Relaxed structures from a DFT study of PCl3 adsorbed on bare RuAl(110)

They can include metastable forms and reference structures, such as a clean host or a free molecule. Learned potentials proposed many of the starting structures, and made any amorphous part.

A slab (Al32Cl3PRu32), relaxed in r2SCAN+rVV10 with the first 32 atoms held:
68
Lattice="11.9071 0 0 -5.9535 8.4196 0 0 0 27" pbc="T T F"
Al 1.488 0 5
Al 4.465 0 5
Al 7.442 0 5
Al 10.419 0 5
Ru 0 2.105 5
Ru 2.977 2.105 5
Ru 5.954 2.105 5
Ru 8.93 2.105 5
Al -1.488 4.21 5
Al 1.488 4.21 5
Al 4.465 4.21 5
Al 7.442 4.21 5
Ru -2.977 6.315 5
Ru 0 6.315 5
Ru 2.977 6.315 5
Ru 5.954 6.315 5
Ru 0 0 7.105
Ru 2.977 0 7.105
Ru 5.954 0 7.105
Ru 8.93 0 7.105
Al -1.488 2.105 7.105
Al 1.488 2.105 7.105
Al 4.465 2.105 7.105
Al 7.442 2.105 7.105
Ru -2.977 4.21 7.105
Ru 0 4.21 7.105
Ru 2.977 4.21 7.105
Ru 5.954 4.21 7.105
Al -4.465 6.315 7.105
Al -1.488 6.315 7.105
Al 1.488 6.315 7.105
Al 4.465 6.315 7.105
Al 1.483 0.001 9.185
Al 7.44 0 9.183
Al 10.421 0.004 9.186
Ru -0.002 2.116 9.194
Ru 2.982 2.107 9.199
Ru 5.955 2.104 9.189
Ru 8.927 2.11 9.192
Al -1.479 4.209 9.203
Al 1.475 4.208 9.218
Al 4.476 4.209 9.191
Al 7.431 4.211 9.193
Ru -2.98 6.31 9.194
Ru -0.001 6.303 9.194
Ru 2.98 6.311 9.198
Ru 5.954 6.316 9.19
Al -1.483 8.414 9.184
Ru 5.959 0.004 11.278
Ru 8.927 0.027 11.278
Al -1.486 2.115 11.28
Al 1.5 2.082 11.254
Al 4.466 2.103 11.291
Al 7.432 2.12 11.292
Ru 5.957 4.214 11.296
Ru 8.92 4.214 11.261
Al -1.478 6.308 11.286
Al 1.501 6.327 11.252
Al 4.457 6.315 11.29
Al 7.431 6.31 11.295
Ru -2.971 8.393 11.271
Ru 5.947 8.416 11.281
Ru -0.002 4.208 11.402
Ru 2.972 4.205 11.411
P 2.585 4.209 13.52
Cl 0.361 4.22 13.836
Cl 2.983 2.65 14.826
Cl 2.997 5.769 14.821

A slab (Al32Cl3PRu32), relaxed in r2SCAN+rVV10 with the first 32 atoms held:
68
Lattice="11.9071 0 0 -5.9535 8.4196 0 0 0 27" pbc="T T F"
Al 1.488 0 5
Al 4.465 0 5
Al 7.442 0 5
Al 10.419 0 5
Ru 0 2.105 5
Ru 2.977 2.105 5
Ru 5.954 2.105 5
Ru 8.93 2.105 5
Al -1.488 4.21 5
Al 1.488 4.21 5
Al 4.465 4.21 5
Al 7.442 4.21 5
Ru -2.977 6.315 5
Ru 0 6.315 5
Ru 2.977 6.315 5
Ru 5.954 6.315 5
Ru 0 0 7.105
Ru 2.977 0 7.105
Ru 5.954 0 7.105
Ru 8.93 0 7.105
Al -1.488 2.105 7.105
Al 1.488 2.105 7.105
Al 4.465 2.105 7.105
Al 7.442 2.105 7.105
Ru -2.977 4.21 7.105
Ru 0 4.21 7.105
Ru 2.977 4.21 7.105
Ru 5.954 4.21 7.105
Al -4.465 6.315 7.105
Al -1.488 6.315 7.105
Al 1.488 6.315 7.105
Al 4.465 6.315 7.105
Al 7.475 4.216 9.12
Al 1.476 0.004 9.201
Al 10.402 0.014 9.217
Ru -0.009 2.102 9.192
Ru 2.987 2.115 9.208
Ru 5.956 2.106 9.21
Ru 8.918 2.097 9.193
Al -1.48 4.208 9.186
Al 1.464 4.199 9.189
Al 4.456 4.198 9.209
Ru -2.98 6.321 9.186
Ru 0.002 6.318 9.194
Ru 2.985 6.301 9.234
Ru 5.942 6.31 9.208
Al -1.488 8.412 9.174
Al 1.498 8.411 9.224
Al 1.488 6.345 11.246
Ru 11.82 0.047 11.317
Al 1.473 1.997 11.257
Al 4.462 2.062 11.263
Al -1.515 2.205 11.251
Al 7.479 2.156 11.255
Ru 0.034 4.17 11.324
Ru 6.034 4.207 11.311
Ru -3.024 4.28 11.259
Al -1.459 6.295 11.283
Al 4.453 6.254 11.264
Al -4.491 6.395 11.285
Ru -2.935 8.378 11.265
Ru -0.005 8.398 11.314
Ru 8.926 0.034 11.475
Ru 2.949 4.136 11.455
P 4.627 4.083 12.965
Cl 7.277 0.798 13.213
Cl 1.344 5.051 13.245
Cl 4.521 7.58 13.22

A slab (Al32Cl3PRu32), relaxed in rev-vdW-DF2 with the first 32 atoms held:
68
Lattice="11.9714 0 0 -5.9857 8.465 0 0 0 27.1458" pbc="T T F"
Al 1.496 0 5.027
Al 4.489 0 5.027
Al 7.482 0 5.027
Al 10.475 0 5.027
Ru 0 2.116 5.027
Ru 2.993 2.116 5.027
Ru 5.986 2.116 5.027
Ru 8.978 2.116 5.027
Al -1.496 4.233 5.027
Al 1.496 4.233 5.027
Al 4.489 4.233 5.027
Al 7.482 4.233 5.027
Ru -2.993 6.349 5.027
Ru 0 6.349 5.027
Ru 2.993 6.349 5.027
Ru 5.986 6.349 5.027
Ru 0 0 7.143
Ru 2.993 0 7.143
Ru 5.986 0 7.143
Ru 8.978 0 7.143
Al -1.496 2.116 7.143
Al 1.496 2.116 7.143
Al 4.489 2.116 7.143
Al 7.482 2.116 7.143
Ru -2.993 4.233 7.143
Ru 0 4.233 7.143
Ru 2.993 4.233 7.143
Ru 5.986 4.233 7.143
Al -4.489 6.349 7.143
Al -1.496 6.349 7.143
Al 1.496 6.349 7.143
Al 4.489 6.349 7.143
Al 4.492 0 9.225
Al 7.477 0.004 9.226
Ru -0.001 2.117 9.239
Ru 2.99 2.12 9.248
Ru 5.988 2.13 9.243
Ru 8.981 2.121 9.242
Al -1.488 4.232 9.233
Al 1.491 4.232 9.236
Al 7.472 4.233 9.248
Ru -2.989 6.343 9.241
Ru -0.001 6.347 9.239
Ru 2.988 6.345 9.249
Ru 5.988 6.336 9.243
Al -4.491 8.461 9.227
Al 4.494 8.463 9.227
Al 4.501 4.234 9.26
Ru 0.007 0.005 11.321
Ru 8.973 0.027 11.311
Al 4.479 2.097 11.332
Ru -2.98 4.23 11.306
Ru -0.007 4.228 11.331
Al 4.478 6.377 11.335
Ru -2.992 8.439 11.318
Ru -0.003 8.46 11.318
Al -1.488 2.119 11.381
Al 1.504 2.114 11.372
Al 7.472 2.123 11.369
Ru 5.984 4.235 11.442
Al -1.486 6.338 11.379
Al 7.477 6.34 11.364
Al 1.497 6.351 11.374
Ru 2.998 4.236 11.457
P 3.363 4.223 13.589
Cl 5.651 4.222 13.87
Cl 2.968 2.637 14.898
Cl 2.967 5.79 14.919

A slab (Al32Cl3PRu32), relaxed in vdW-DF2 with the first 32 atoms held:
68
Lattice="12.2309 0 0 -6.1155 8.6486 0 0 0 27.7344" pbc="T T F"
Al 1.528 0 5.136
Al 4.586 0 5.136
Al 7.644 0 5.136
Al 10.702 0 5.136
Ru 0 2.162 5.136
Ru 3.058 2.162 5.136
Ru 6.116 2.162 5.136
Ru 9.173 2.162 5.136
Al -1.529 4.324 5.136
Al 1.529 4.324 5.136
Al 4.586 4.324 5.136
Al 7.644 4.324 5.136
Ru -3.058 6.487 5.136
Ru 0 6.487 5.136
Ru 3.058 6.487 5.136
Ru 6.116 6.487 5.136
Ru 0 0 7.298
Ru 3.058 0 7.298
Ru 6.116 0 7.298
Ru 9.173 0 7.298
Al -1.528 2.162 7.298
Al 1.529 2.162 7.298
Al 4.586 2.162 7.298
Al 7.644 2.162 7.298
Ru -3.058 4.324 7.298
Ru 0 4.324 7.298
Ru 3.058 4.324 7.298
Ru 6.116 4.324 7.298
Al -4.586 6.487 7.298
Al -1.528 6.487 7.298
Al 1.529 6.487 7.298
Al 4.586 6.487 7.298
Al 1.513 0.002 9.423
Ru 0.004 2.18 9.437
Ru 6.105 2.155 9.42
Ru 9.179 2.156 9.419
Al 1.517 4.306 9.44
Al 4.611 4.318 9.428
Al 7.644 4.308 9.443
Ru 0.01 6.462 9.448
Al -1.497 8.625 9.403
Al 4.577 8.645 9.406
Al 7.637 -0.001 9.47
Ru 3.059 2.159 9.472
Al -1.544 4.32 9.473
Ru -3.073 6.482 9.453
Ru 3.053 6.475 9.481
Ru 6.126 6.478 9.454
Ru 3.136 0.043 11.528
Al 7.637 2.14 11.507
Ru 6.078 0.025 11.647
Ru 9.211 0.05 11.632
Ru 12.148 0.068 11.55
Al 1.519 2.111 11.586
Al 4.667 2.213 11.604
Al 10.64 2.228 11.581
Ru 6.161 4.295 11.596
Ru 9.092 4.299 11.608
Al 1.517 6.422 11.565
Al -1.534 6.456 11.56
Al 4.601 6.466 11.58
Al -4.604 6.694 11.63
Ru -0.002 4.305 11.674
Ru 3.031 4.3 11.803
Cl 7.632 5.353 13.625
Cl 1.556 7.865 13.581
P 2.755 4.342 13.901
Cl 0.097 4.384 14.157

A slab (Al32Cl3PRu32), relaxed in rev-vdW-DF2 with the first 32 atoms held:
68
Lattice="11.9714 0 0 -5.9857 8.465 0 0 0 27.1458" pbc="T T F"
Al 1.496 0 5.027
Al 4.489 0 5.027
Al 7.482 0 5.027
Al 10.475 0 5.027
Ru 0 2.116 5.027
Ru 2.993 2.116 5.027
Ru 5.986 2.116 5.027
Ru 8.978 2.116 5.027
Al -1.496 4.233 5.027
Al 1.496 4.233 5.027
Al 4.489 4.233 5.027
Al 7.482 4.233 5.027
Ru -2.993 6.349 5.027
Ru 0 6.349 5.027
Ru 2.993 6.349 5.027
Ru 5.986 6.349 5.027
Ru 0 0 7.143
Ru 2.993 0 7.143
Ru 5.986 0 7.143
Ru 8.978 0 7.143
Al -1.496 2.116 7.143
Al 1.496 2.116 7.143
Al 4.489 2.116 7.143
Al 7.482 2.116 7.143
Ru -2.993 4.233 7.143
Ru 0 4.233 7.143
Ru 2.993 4.233 7.143
Ru 5.986 4.233 7.143
Al -4.489 6.349 7.143
Al -1.496 6.349 7.143
Al 1.496 6.349 7.143
Al 4.489 6.349 7.143
Al 1.471 0.007 9.189
Al 4.495 0.006 9.243
Al 7.496 0.008 9.176
Al 10.482 0.007 9.237
Ru 0.007 2.116 9.244
Ru 8.972 2.121 9.241
Ru -2.966 6.348 9.242
Ru 2.973 6.351 9.227
Ru 3.004 2.119 9.256
Ru 5.976 2.127 9.265
Al -1.483 4.208 9.253
Al 1.491 4.233 9.25
Al 7.482 4.232 9.26
Al 4.489 4.26 9.266
Ru 5.993 6.346 9.281
Ru -0.011 6.355 9.261
Ru 0.075 0 11.339
Ru 8.881 0.009 11.298
Al 10.493 2.002 11.333
Al 4.485 2.06 11.307
Al -4.416 6.255 11.323
Al -1.488 6.368 11.331
Al 4.416 6.436 11.313
Al 1.498 2.153 11.355
Al 7.468 2.187 11.369
Ru -2.93 4.16 11.355
Ru -0.037 4.166 11.39
Ru 3.022 4.284 11.374
Ru 5.934 4.257 11.412
Al 1.489 6.278 11.375
Ru -3.042 8.45 11.381
Ru 0.077 8.456 11.398
P -1.493 8.45 12.979
Cl 6.063 6.722 13.221
Cl 4.445 3.44 13.25
Cl -1.49 4.95 13.278

A slab (Al32Cl3PRu32), relaxed in vdW-DF2 with the first 32 atoms held:
68
Lattice="12.2309 0 0 -6.1155 8.6486 0 0 0 27.7344" pbc="T T F"
Al 1.528 0 5.136
Al 4.586 0 5.136
Al 7.644 0 5.136
Al 10.702 0 5.136
Ru 0 2.162 5.136
Ru 3.058 2.162 5.136
Ru 6.116 2.162 5.136
Ru 9.173 2.162 5.136
Al -1.529 4.324 5.136
Al 1.529 4.324 5.136
Al 4.586 4.324 5.136
Al 7.644 4.324 5.136
Ru -3.058 6.487 5.136
Ru 0 6.487 5.136
Ru 3.058 6.487 5.136
Ru 6.116 6.487 5.136
Ru 0 0 7.298
Ru 3.058 0 7.298
Ru 6.116 0 7.298
Ru 9.173 0 7.298
Al -1.528 2.162 7.298
Al 1.529 2.162 7.298
Al 4.586 2.162 7.298
Al 7.644 2.162 7.298
Ru -3.058 4.324 7.298
Ru 0 4.324 7.298
Ru 3.058 4.324 7.298
Ru 6.116 4.324 7.298
Al -4.586 6.487 7.298
Al -1.528 6.487 7.298
Al 1.529 6.487 7.298
Al 4.586 6.487 7.298
Al 1.5 0.01 9.39
Al 4.588 0.001 9.447
Al 7.663 0.007 9.365
Al 10.72 0.01 9.438
Ru 0.008 2.17 9.435
Ru 9.168 2.164 9.436
Al -1.523 4.303 9.439
Al 4.568 4.357 9.432
Ru 3.04 6.495 9.419
Ru 3.078 2.16 9.457
Ru 6.101 2.165 9.457
Al 1.534 4.328 9.461
Al 7.655 4.32 9.454
Ru -3.05 6.493 9.488
Ru -0.016 6.492 9.468
Ru 6.133 6.477 9.48
Al 4.537 6.62 11.54
Ru 0.114 0.027 11.592
Ru 9.066 0.009 11.552
Al 10.731 2.015 11.582
Al 4.574 2.112 11.577
Al 7.625 2.233 11.604
Al 1.55 2.251 11.578
Ru -0.052 4.244 11.608
Ru 9.242 4.213 11.594
Ru 6.03 4.34 11.569
Ru 3.124 4.416 11.62
Al 1.522 6.406 11.604
Al -1.526 6.507 11.588
Ru 3.023 0.022 11.651
Al 7.678 6.321 11.659
Ru 0.081 8.643 11.653
P 4.622 0.013 13.276
Cl 4.594 3.487 13.634
Cl -1.526 5.154 13.631
Cl 6.948 7.264 13.712
